Relaxed structures: In0.4375Ga0.5625Sb/In0.3125Al0.6875As0.3125Sb0.6875 on In0.25Al0.75Sb(001)

Each layer is strained to the substrate's lattice, and an alloy is one quasirandom cell.

Bulk In0.3125Al0.6875As0.3125Sb0.6875, strained in its (001) plane (11 Al, 5 As, 5 In and 11 Sb atoms), relaxed in r2SCAN+rVV10:
32
Lattice="8.8459 0 0 0 8.8459 0 0 0 11.9622" pbc="T T T"
Al 0.024 4.449 0.572
In 8.789 8.793 0.645
Al 4.408 4.552 0.65
Al 4.512 8.692 0.705
Sb 6.656 4.517 2.049
Sb 2.198 4.456 2.135
As 6.557 8.729 2.132
Sb 2.297 8.823 2.257
In 6.611 2.142 3.576
Al 6.627 6.703 3.584
Al 2.227 2.273 3.697
Al 2.208 6.585 3.72
Sb 8.805 6.551 5.131
Sb 0.038 2.307 5.234
Sb 4.453 6.546 5.165
Sb 4.379 2.314 5.269
Al 4.532 4.467 6.848
Al 8.739 4.481 6.819
In 0.029 8.806 6.75
In 4.389 8.821 6.797
As 6.642 4.548 8.225
Sb 2.207 4.45 8.29
Sb 6.654 8.746 8.401
Sb 2.183 8.827 8.5
In 6.704 2.352 9.751
Al 6.638 6.497 9.82
Al 2.114 2.26 9.864
Al 2.217 6.588 9.918
As 8.833 6.511 11.129
As 0.056 2.311 11.249
As 4.445 6.609 11.195
Sb 4.366 2.21 11.316

A superlattice of the two layers (17 Al, 6 As, 14 Ga, 17 In and 42 Sb atoms), relaxed in r2SCAN:
96
Lattice="8.8459 0 0 0 8.8459 0 0 0 36.9352" pbc="T T T"
In 8.806 4.442 0.798
Ga 4.451 4.455 0.801
Ga 4.431 8.814 0.874
In 8.839 8.83 0.876
Sb 2.305 4.516 2.343
Sb 6.527 4.417 2.437
Sb 2.301 8.75 2.442
Sb 6.544 0.011 2.486
Ga 6.587 6.617 3.946
In 2.251 2.242 3.984
Ga 6.568 2.234 3.971
Ga 2.26 6.599 3.966
Sb 8.839 6.55 5.388
Sb 8.729 2.304 5.496
Sb 4.431 6.625 5.512
Sb 4.518 2.214 5.628
Ga 8.8 4.463 7.034
Ga 4.46 8.807 7.049
Ga 4.453 4.456 7.053
In 8.807 8.815 7.051
Sb 2.213 4.427 8.479
Sb 2.315 0.001 8.571
Sb 6.615 4.521 8.596
Sb 6.527 8.745 8.687
In 2.282 2.242 10.231
In 6.579 2.238 10.239
In 2.263 6.609 10.231
Ga 6.568 6.605 10.231
Sb 8.738 6.621 11.722
Sb 0.009 2.221 11.834
Sb 4.52 6.606 11.92
Sb 4.43 2.229 12.034
In 8.803 8.806 13.447
Ga 4.456 4.454 13.498
In 8.817 4.46 13.487
Ga 4.468 8.807 13.456
Sb 2.313 4.52 15.038
Sb 2.303 8.739 14.975
Sb 6.535 4.422 15.128
Sb 6.545 8.84 15.109
In 2.266 2.178 16.595
Ga 6.569 2.204 16.612
Ga 6.582 6.635 16.613
Ga 2.273 6.659 16.591
Sb 0.013 6.59 18.018
Sb 8.747 2.247 18.113
Sb 4.42 6.671 18.179
Sb 4.517 2.157 18.275
Al 4.428 4.438 19.639
Al 8.843 4.447 19.593
Al 4.524 8.809 19.817
In 8.777 8.809 19.752
Sb 2.205 4.412 21.128
Sb 6.644 4.531 21.095
As 6.557 8.744 21.244
Sb 2.294 0.018 21.336
In 6.621 2.166 22.654
Al 2.227 6.569 22.715
Al 6.607 6.703 22.653
Al 2.219 2.291 22.778
Sb 8.824 6.54 24.144
Sb 4.435 6.539 24.218
Sb 0.041 2.317 24.307
Sb 4.379 2.326 24.332
In 0.039 8.79 25.783
In 4.384 8.82 25.848
Al 4.53 4.472 25.905
Al 8.747 4.495 25.862
Sb 2.203 4.455 27.333
As 6.652 4.556 27.258
Sb 6.664 8.743 27.439
Sb 2.178 8.827 27.553
In 6.716 2.363 28.783
Al 2.107 2.27 28.903
Al 6.649 6.49 28.856
Al 2.214 6.58 28.961
As 8.834 6.495 30.181
As 4.453 6.592 30.208
Sb 4.368 2.225 30.332
As 0.06 2.328 30.299
Al 0.032 4.451 31.617
Al 4.524 8.686 31.633
In 8.789 8.794 31.626
Al 4.411 4.557 31.652
Sb 6.639 4.513 33.08
As 6.537 8.732 33.074
Sb 2.228 4.466 33.183
Sb 2.329 8.805 33.171
In 6.566 2.109 34.567
Al 2.276 2.206 34.643
Al 6.597 6.74 34.557
Al 2.236 6.644 34.727
Sb 0.066 2.178 36.099
Sb 8.789 6.675 36.058
Sb 4.47 6.661 36.217
Sb 4.359 2.188 36.315
